Relaxed surfaces of Y3TaO7 (C2221)

Miller indices refer to the conventional cell with roughly a = 7.4 Å, b = 10.5 Å, c = 7.5 Å. A slab's termination, or an adsorbate's site, needn't be the most stable one. Unless it was free, the lattice is the bulk crystal's, which may come from another functional.

A (011) slab (56 O, 8 Ta and 24 Y atoms), relaxed in r2SCAN:
88
Lattice="7.5052 0 0 0 12.8567 0 0 0 26.6162" pbc="T T F"
O 0.005 2.531 7.623
O 6.019 5.275 7.831
O 1.586 5.269 7.957
O 2.285 11.822 7.989
O 4.444 9.152 8.137
O 3.795 2.232 8.256
O 5.22 11.922 8.289
O 7.414 8.611 8.388
Ta 7.484 4.242 8.511
Y 1.808 1.304 8.6
Y 5.779 1.344 8.691
Ta 3.763 10.792 8.678
Y 5.707 7.326 8.769
Y 0.333 10.782 8.845
Y 3.481 4.311 8.955
Y 1.664 7.412 9.022
O 0.079 0.149 9.431
O 2.157 9.645 9.459
O 3.711 6.546 9.557
O 1.515 3.321 9.685
O 6.207 3.39 9.794
O 0.008 5.926 9.876
O 4.006 11.07 10.613
O 2.452 0.874 10.706
O 5.33 0.96 10.864
O 5.959 7.681 11.095
O 0.005 10.684 11.058
O 3.721 4.197 11.182
O 1.444 7.642 11.293
Ta 3.82 0.01 11.738
Y 7.294 0.022 11.734
Ta 0.005 6.379 11.73
Y 2.069 9.78 11.698
Y 1.973 3.011 11.839
Y 3.991 6.518 11.797
Y 5.533 3.143 11.893
Y 5.6 9.774 11.856
O 1.258 5.1 12.371
O 5.937 5.345 12.378
O 7.49 2.164 12.52
O 3.816 8.717 12.532
O 2.431 11.85 12.669
O 5.316 11.938 12.702
O 3.735 1.542 12.926
O 7.488 7.034 13.691
O 1.563 9.495 13.914
O 6.184 9.583 13.947
O 3.737 6.412 14.096
O 0.063 12.715 14.084
O 2.185 3.231 14.238
O 5.011 3.477 14.245
Y 1.781 5.433 14.723
Y 0.238 2.058 14.819
Y 5.725 5.565 14.777
Y 1.848 11.659 14.76
Ta 3.758 2.197 14.886
Ta 0.067 8.566 14.878
Y 3.542 8.555 14.882
Y 5.822 11.653 14.918
O 5.197 0.934 15.323
O 7.473 4.379 15.434
O 2.207 0.895 15.521
O 3.757 10.749 15.558
O 1.577 7.617 15.752
O 6.205 7.702 15.91
O 0.254 10.362 16.003
O 3.76 2.651 16.74
O 2.455 5.186 16.822
O 5.268 5.255 16.931
O 7.464 2.03 17.059
O 3.832 8.427 17.185
O 5.91 11.788 17.157
Y 5.416 1.164 17.594
Y 7.233 4.265 17.661
Y 1.955 1.251 17.847
Y 4.086 10.65 17.772
Y 2.027 7.232 17.925
Ta 0.01 10.641 17.938
Y 5.561 7.272 18.016
Ta 3.731 4.334 18.105
O 3.662 12.822 18.228
O 1.467 9.511 18.327
O 0.042 6.344 18.361
O 0.691 12.28 18.479
O 6.038 9.611 18.627
O 5.339 3.307 18.659
O 2.266 3.301 18.786
O 3.757 6.045 18.993

A (110) slab (28 O, 4 Ta and 12 Y atoms), relaxed in r2SCAN with the first 19 atoms held:
44
Lattice="6.4497 0 0 0 7.4314 0 0 0 27.3934" pbc="T T F"
O 2.384 0.316 11.437
Ta 4.258 0 11.744
Y 0.817 1.917 11.757
Ta 4.274 3.716 11.766
Y 1.266 5.633 11.754
O 6.149 4.032 12.073
O 3.695 5.574 12.164
O 6.208 7.249 12.255
O 3.96 3.4 13.639
O 4.112 0.182 13.754
O 1.099 1.858 14.021
O 1.191 5.574 13.955
Y 6.308 0 14.609
Y 3.299 5.514 14.596
Y 3.151 1.799 15.019
Y 0.142 3.716 15.005
O 5.35 5.574 15.594
O 5.259 1.858 15.659
O 2.338 3.898 15.86
O 6.286 0.025 7.74
O 3.143 5.592 7.901
O 3.171 1.785 8.129
Y 5.26 5.662 8.474
Y 1.881 7.402 8.543
Y 5.184 1.585 8.896
Y 2.355 3.705 8.97
O 0.776 2.029 9.524
O 0.89 5.495 9.538
O 4.516 3.872 9.716
O 4.554 7.091 9.886
O 2.357 3.517 11.274
O 4.814 1.84 11.357
O 2.267 7.134 15.859
O 0.145 3.629 17.244
O 2.844 1.81 17.33
Ta 2.199 7.377 17.686
O 0.3 0.346 17.825
Y 5.199 1.983 17.831
Y 5.616 5.59 17.831
Ta 2.147 3.676 17.974
O 4.063 4.006 18.31
O 1.615 5.593 18.264
O 4.009 7.134 18.292
O 1.474 2.828 19.384

A (021) slab (42 O, 6 Ta and 18 Y atoms), relaxed in r2SCAN with the first 27 atoms held:
66
Lattice="7.5052 0 0 -3.7526 9.0963 0 0 0 28.9795" pbc="T T F"
O 0 6.723 11.936
O -1.354 3.543 12.672
O -2.399 8.052 12.728
O 1.536 3.62 12.796
O 2.217 8.194 12.758
Y -1.747 5.902 12.997
Y 1.747 5.998 13.066
O 0 1.102 13.456
O 3.753 5.322 13.92
O 3.753 0.728 13.986
Ta -0.014 3.025 13.953
Y 3.509 3.025 13.953
O 0 4.948 14.451
Y 1.747 0.052 14.841
Y 5.758 0.149 14.909
O 1.536 2.431 15.111
O -1.536 6.952 15.148
O 6.151 2.507 15.235
O 1.354 7.095 15.179
O 3.753 8.423 15.971
Ta 0.014 6.061 16.096
Y 3.996 6.061 16.096
O 3.753 3.698 16.221
O 2.399 0.518 16.957
O 1.354 5.027 17.013
O -1.536 5.169 17.044
O 5.288 0.595 17.081
O -0.068 0.312 7.831
O 2.162 6.421 8.598
O -2.189 6.517 8.588
Y 2.09 8.597 8.845
Y -2.188 8.713 8.873
O 3.743 3.862 9.238
Ta 3.726 5.744 9.542
O -0.048 8.426 9.572
Y -0.225 6.032 9.829
O 0.009 3.889 9.913
O 3.733 7.805 10.256
Y 5.536 3.135 10.599
O 5.949 0.845 10.749
Y 1.976 3.219 10.667
O 1.339 0.966 10.766
O 5.253 5.401 10.883
O 2.486 5.432 11.027
O 3.755 2.311 11.723
Y 3.974 0.06 11.792
Ta 3.758 9.032 11.787
Y 2.017 2.796 17.221
Y 5.498 2.878 17.38
O 0.032 7.232 17.698
Y 3.537 9.031 18.055
O 3.756 6.811 18.153
Ta 3.693 0.016 18.41
O 0.051 2.18 18.356
O 3.685 2.005 18.817
O 2.074 3.981 19.132
Y 1.767 6.254 19.052
Y -1.862 6.176 19.269
O -1.529 8.452 19.432
O 1.588 8.519 19.357
O 5.524 3.587 19.794
O 0.033 5.469 20.141
Y 0.247 3.376 20.246
Ta 3.553 3.583 20.244
O 3.739 5.444 20.473
O 2.39 2.936 21.495

A (111) slab (42 O, 6 Ta and 18 Y atoms), relaxed in r2SCAN with the first 29 atoms held:
66
Lattice="6.4497 0 0 2.083 9.617 0 0 0 30.1345" pbc="T T F"
O 6.149 4.851 12.242
O 1.099 1.935 12.367
O 4.573 8.631 12.497
Y 7.715 6.291 13.011
Y 3.151 1.256 13.101
O 3.96 3.368 13.051
O 3.695 5.985 13.29
O 5.259 0.895 13.633
Ta 4.258 7.687 14.145
O 2.384 8.126 14.108
Y 6.591 2.746 14.307
O 6.208 7.222 14.424
O 1.191 4.848 14.675
O 4.838 9.375 15.017
O 2.338 2.343 15.083
Y 3.299 4.396 15.132
Y 7.267 9.16 15.372
O 4.112 6.552 15.814
O 5.35 3.808 15.941
O 0.242 1.11 16.011
Y 6.308 5.868 16.359
Ta 2.191 0.927 16.521
O 4.066 0.976 16.959
O 7.549 7.677 17.084
O 2.49 4.757 17.214
Y 5.632 2.416 17.728
Y 3.151 6.998 17.817
O 3.96 9.111 17.768
O 1.612 2.11 18.007
O 4.777 2.766 7.771
O 3.504 6.259 7.892
Y 5.006 4.934 8.419
Y 1.398 0.665 8.506
O 3.576 0.117 8.583
O 7.031 5.205 9.099
Ta 4.281 1.798 9.284
O 2.393 2.36 9.401
Y 2.32 6.575 9.61
O 6.241 1.472 9.714
O 3.248 8.781 9.896
O 4.753 3.566 10.296
O 4.491 6.244 10.444
Y 5.398 8.299 10.495
Y 0.79 3.519 10.603
O 4.145 0.78 11.106
O 7.437 7.726 11.238
O 2.339 4.959 11.279
Y 6.269 0.161 11.697
Ta 4.288 4.767 11.789
O 5.308 6.698 18.299
O 6.676 4.297 18.372
Ta 2.061 3.937 19.048
Y 6.493 8.526 18.969
O 4.123 3.359 19.223
O 5.571 1.03 19.519
Y 1.234 0.474 19.669
O 3.097 5.626 19.712
O 2.229 8.074 19.76
Y 5.4 5.302 19.857
O 3.177 0.009 20.42
O 2.016 2.471 20.451
O 1.035 4.756 20.659
Y 4.024 1.831 20.794
O 6.401 7.107 20.767
Ta 1.775 6.572 20.968
O 2.436 6.787 22.58

A (111) slab (70 O, 10 Ta and 30 Y atoms), relaxed in r2SCAN with the first 29 atoms held:
110
Lattice="6.4497 0 0 2.083 9.617 0 0 0 39.5682" pbc="T T F"
O 4.066 0.976 16.959
O 7.549 7.677 17.084
O 2.49 4.757 17.214
Y 5.632 2.416 17.728
Y 3.151 6.998 17.817
O 3.96 9.111 17.768
O 1.612 2.11 18.007
O 5.259 6.637 18.35
O 6.751 4.251 18.825
Ta 2.175 3.812 18.862
Y 6.591 8.488 19.024
O 4.125 3.348 19.141
O 5.558 0.973 19.391
O 2.755 5.5 19.734
Y 1.216 0.521 19.849
O 2.338 8.086 19.8
Y 5.184 5.286 20.089
O 2.029 2.677 20.531
O 6.691 6.853 20.728
O 5.35 9.55 20.658
Y 4.225 1.994 21.076
Ta 2.191 6.67 21.238
O 4.066 6.719 21.676
O 5.466 3.803 21.801
O 0.407 0.883 21.931
Y 5.632 8.159 22.445
Y 1.068 3.124 22.534
O 1.877 5.237 22.484
O 8.062 7.853 22.724
O 4.86 2.703 7.803
O 3.568 6.181 7.942
Y 1.442 0.602 8.511
Y 5.074 4.865 8.451
O 3.629 0.053 8.608
O 7.091 5.16 9.125
Ta 4.337 1.726 9.308
O 2.449 2.297 9.401
Y 2.379 6.513 9.645
O 6.297 1.401 9.741
O 3.288 8.699 9.872
O 4.795 3.503 10.332
O 4.583 6.191 10.526
Y 5.427 8.281 10.545
Y 0.85 3.443 10.604
O 4.193 0.742 11.131
O 2.417 4.866 11.301
O 7.475 7.678 11.26
Y 6.345 0.1 11.76
Ta 4.358 4.705 11.823
O 6.238 4.688 12.303
O 1.13 1.958 12.353
O 4.46 8.692 12.481
Y 7.743 6.248 13.01
Y 3.169 1.275 13.103
O 4.076 3.342 13.178
O 3.722 5.958 13.283
O 5.286 0.874 13.641
Ta 4.252 7.66 14.147
O 2.374 8.094 14.115
Y 6.564 2.8 14.253
O 6.198 7.213 14.366
O 1.207 4.866 14.706
O 4.845 9.363 15.009
O 2.329 2.343 15.079
Y 3.311 4.382 15.152
Y 7.266 9.162 15.384
O 4.117 6.569 15.814
O 0.24 1.105 16.013
O 5.365 3.827 15.959
Y 6.321 5.865 16.368
Ta 2.181 0.926 16.51
O 3.175 2.764 23.062
O 4.661 0.381 23.518
Ta 2.178 9.57 23.583
Y 4.46 4.613 23.694
O 4.118 9.094 23.829
O 5.54 6.706 24.13
O 0.661 1.646 24.461
O 6.715 4.216 24.527
Y 7.634 6.289 24.634
Y 3.096 1.382 24.784
O 2.024 8.399 25.23
O 3.21 5.618 25.3
O 4.586 3.004 25.449
Y 4.244 7.671 25.777
Ta 6.543 2.883 25.968
O 5.487 9.5 26.438
O 1.975 2.723 26.499
O 6.969 6.617 26.827
O 6.145 1.368 27.132
Y 3.523 4.305 27.085
Y 7.506 8.824 27.212
O 6.01 4.04 27.458
O 3.224 8.566 27.679
O 4.606 6.172 27.779
Y 2.324 0.799 28.307
Ta 6.434 5.809 28.593
O 2.039 5.231 28.693
O 3.513 2.931 28.913
O 4.484 0.33 29.142
Y 5.596 2.326 29.069
O 7.476 7.51 29.241
Y 3.312 7.184 29.267
O 1.108 1.872 29.775
O 6.388 4.325 29.931
O 5.374 6.646 30.125
O 4.29 8.999 30.148
Y 1.973 3.668 30.214
Ta 6.11 8.496 30.402
O 6.714 8.815 32.018

A (332) slab (84 O, 12 Ta and 36 Y atoms), relaxed in r2SCAN with the first 49 atoms held:
132
Lattice="6.4497 0 0 -2.2836 25.418 0 0 0 25.9049" pbc="T T F"
O 6.208 1.066 11.036
O 1.782 14.299 11.116
O 4.838 3.292 11.219
O 0.984 7.443 11.375
Y 1.941 9.545 11.404
O 2.975 20.12 11.433
Y 0.817 3.147 11.608
Y 3.349 15.857 11.605
O -1.093 24.198 11.723
O 3.182 11.457 11.78
Y 4.308 22.064 11.752
O 2.325 4.805 11.945
O -0.672 15.608 11.936
O -0.407 12.993 12.186
O 4.467 17.864 12.343
Y 1.015 23.838 12.256
O 4.112 0.665 12.526
Ta 4.274 4.72 12.48
O 4.573 8.612 12.45
Ta -0.108 17.439 12.46
Y 5.234 10.926 12.627
O 0.054 21.813 12.589
O 1.841 17.035 12.821
O -0.301 4.849 12.901
O 0.471 19.26 13.004
Y 6.308 0.095 13.189
O 0.892 10.67 13.218
O 3.067 23.411 13.16
Y 1.266 6.407 13.39
Y 2.9 19.115 13.392
Y 2.225 12.614 13.536
O 3.274 14.748 13.507
O 1.099 2.007 13.565
O 3.695 6.158 13.721
O 4.408 20.773 13.729
O 3.96 3.543 13.971
Y -1.068 14.388 14.041
O 2.384 8.414 14.127
Ta 4.258 7.989 14.245
O 0.206 24.58 14.235
O -0.255 16.633 14.311
Ta -0.092 20.688 14.265
Y 3.151 1.476 14.412
O 4.421 12.363 14.374
O -0.242 7.585 14.605
O 1.782 20.817 14.686
O 4.838 9.81 14.789
O 0.984 13.961 14.945
Y 1.941 16.063 14.973
O 2.736 22.269 7.589
O 3.028 14.316 7.759
O 1.36 1.148 7.985
Y 3.411 9.623 7.987
O 1.539 10.746 8.137
Y -1.593 22.278 8.133
O 5.542 9.201 8.173
O -1.189 17.866 8.152
O 0.167 23.506 8.274
O 3.228 4.983 8.368
Y 4.437 15.742 8.387
Y 2.345 2.876 8.452
O 4.398 11.48 8.579
Y 0.897 17.503 8.771
O 4.487 2.269 8.876
Ta -0.217 10.851 8.875
Ta 1.981 23.368 8.897
O -0.045 6.467 8.978
O 1.959 19.412 8.987
Y 5.203 4.655 9.187
O 0.087 15.465 9.166
O 3.884 23.869 9.206
Y 2.772 13.008 9.32
O 0.348 12.667 9.438
O 0.851 4.012 9.61
O 3.138 8.533 9.711
O 3.036 16.899 9.653
Y 3.969 18.927 9.731
Y -0.954 25.367 9.686
O -1.233 21 9.811
Y 1.956 6.022 9.855
O 1.484 25.044 9.992
O 4.397 14.288 10.156
Y 5.42 7.836 10.328
O 1.836 22.378 10.442
Ta 4.35 1.428 10.579
O 2.434 1.918 10.582
O -0.105 10.106 10.595
Ta -0.078 14.155 10.651
O 0.111 18.156 10.662
Y 0.922 20.317 10.743
O 4.416 5.944 10.867
Y -0.145 3.375 14.998
O 5.225 1.32 15.185
O 1.191 5.232 15.157
Y 0.742 9.653 15.209
O 3.364 17.946 15.24
Y 3.324 22.392 15.162
O -0.696 22.123 15.449
O 2.269 11.348 15.491
O -1.998 24.436 15.746
O -0.282 19.543 15.832
Y 3.168 4.955 16.121
Ta 4.197 11.2 16.118
O 1.937 2.9 16.203
O 4.105 7.215 16.188
O 4.55 15.296 16.16
Ta -0.098 23.878 16.171
Y -0.987 17.462 16.329
O 1.811 23.57 16.265
O 5.278 4.553 16.492
O -0.384 11.456 16.502
Y 0.033 6.408 16.596
O 1.155 17.161 16.73
O 2.851 0.345 16.817
Y 5.218 0.029 16.891
Y 1.23 12.84 16.854
Y 2.513 18.945 16.917
O 3.329 21.055 16.935
O 0.944 8.462 17.039
O 3.511 12.767 17.324
O 3.746 9.925 17.367
Y -1.177 20.841 17.463
Ta 1.861 1.743 17.712
O 2.006 5.974 17.657
Y 2.802 7.959 17.762
Ta 4.597 14.311 17.78
O 4.454 18.758 17.812
O -0.558 23.035 17.788
O 0.15 1.16 18.125
O -0.075 13.931 18.158
O 2.824 2.377 19.029
O 3.845 15.309 19

A (312) slab (84 O, 12 Ta and 36 Y atoms), relaxed in r2SCAN with the first 58 atoms held:
132
Lattice="9.84 0 0 2.8817 14.6054 0 0 0 29.0039" pbc="T T F"
O 4.683 10.914 11.937
O 2.827 3.305 12.073
Y 10.458 3.767 12.282
O 5.266 4.23 12.319
O 7.08 6.12 12.337
Y 12.629 14.499 12.257
O 4.476 1.313 12.374
O 8.045 13.211 12.451
O 7.456 10.375 12.592
Y 2.353 10.881 12.564
O 9.957 11.222 12.627
Y 1.534 7.409 12.653
O 5.641 8.47 12.806
O 8.179 3.867 13.037
O 7.716 0.445 13.211
O 9.097 7.84 13.189
Y 4.961 6.405 13.436
Ta 4.242 2.989 13.484
Ta 5.673 10.28 13.462
Y 6.306 14.123 13.575
O 10.598 5.521 13.735
O 12.099 12.731 13.757
O 10.276 2.274 13.973
O 11.302 9.271 14.109
Y 8.382 5.859 14.293
Y 9.093 9.733 14.318
O 3.111 7.279 14.409
O 3.9 10.196 14.355
O 5.714 12.086 14.373
O 3.798 4.571 14.487
O 3.209 1.736 14.627
Y 7.946 2.242 14.599
O 5.71 2.582 14.663
Y 10.008 13.375 14.689
O 4.275 14.436 14.841
O 6.813 9.833 15.073
O 6.351 6.41 15.247
O 7.732 13.806 15.225
Ta 1.426 1.64 15.498
Ta 2.877 8.955 15.52
Y 3.596 12.371 15.472
Y 2.059 5.484 15.611
O 7.852 4.091 15.793
O 9.233 11.487 15.771
O 8.911 8.24 16.009
O 7.055 0.631 16.144
Y 7.016 11.825 16.329
Y 4.846 1.093 16.354
O 9.493 1.556 16.39
O 1.467 3.446 16.409
O 11.585 13.245 16.445
O 2.432 10.537 16.523
Y 6.58 8.207 16.635
Y 5.761 4.736 16.725
O 1.843 7.702 16.663
O 4.344 8.548 16.699
O 9.868 5.796 16.877
O 2.566 1.193 17.108
O 8.677 9.437 7.686
O 9.927 13.651 7.913
O 9.949 4.128 8.341
O 11.211 6.982 8.367
Y 7.73 13.708 8.691
Y 6.982 9.929 8.792
Y 10.27 9.091 8.923
O 11.168 11.222 8.893
O 5.558 14.124 9.023
O 4.769 10.453 9.153
Ta 10.245 5.73 9.313
Ta 10.977 13.01 9.303
Y 8.966 2.438 9.54
O 4.919 0.836 9.753
O 5.923 4.932 9.941
O 6.278 8.297 9.935
O 7.085 11.956 9.966
O 8.469 0.266 10.093
O 9.235 7.18 10.083
Y 4.777 12.375 10.135
O 8.744 9.947 10.392
O 9.434 13.003 10.375
Y 2.855 1.116 10.606
O 8.895 4.502 10.603
Y 4.343 8.876 10.644
Y 3.846 4.878 10.686
O 1.609 5.293 10.701
O 7.152 2.544 10.828
O 0.676 1.925 10.913
O 2.623 12.659 10.856
Ta 7.093 4.423 11.319
O 2.179 9.066 11.28
Y 6.362 0.565 11.393
Y 7.76 8.064 11.465
Ta 8.486 11.599 11.477
O 3.747 6.73 11.621
O 4.953 14.126 11.82
O 4.982 12.354 17.184
O 3.457 5.19 17.331
Ta 8.443 0.325 17.538
Ta 9.786 7.542 17.625
Y 10.562 11.439 17.554
Y 9.246 3.727 17.659
O 5.039 2.866 17.821
O 6.524 10.088 18.004
O 7.496 13.828 18.036
Y 2.7 3.281 18.181
O 5.546 6.61 18.152
Y 3.344 7.22 18.321
O 8.074 7.333 18.439
O 9.782 9.523 18.391
O 10.246 13.52 18.548
O 7.857 1.785 18.611
O 7.403 4.607 18.591
Y 5.334 13.954 18.573
O 3.038 14.494 18.617
Y 4.382 10.69 18.708
O 0.919 3.473 19.124
O 11.051 7.275 19.112
O 11.901 11.245 19.33
Y 6.199 2.782 19.638
Ta 6.655 6.186 19.609
O 3.599 8.896 19.615
Ta 8.757 13.678 19.843
Y 7.93 9.601 19.921
O 4.457 12.519 19.969
O 7.994 12.005 20.071
O 5.217 0.837 20.205
Y 11.23 9.242 20.153
Y 12.144 13.144 20.198
O 5.681 4.843 20.486
O 6.793 7.693 20.648
O 10.182 13.63 21.077
O 9.503 9.432 21.215
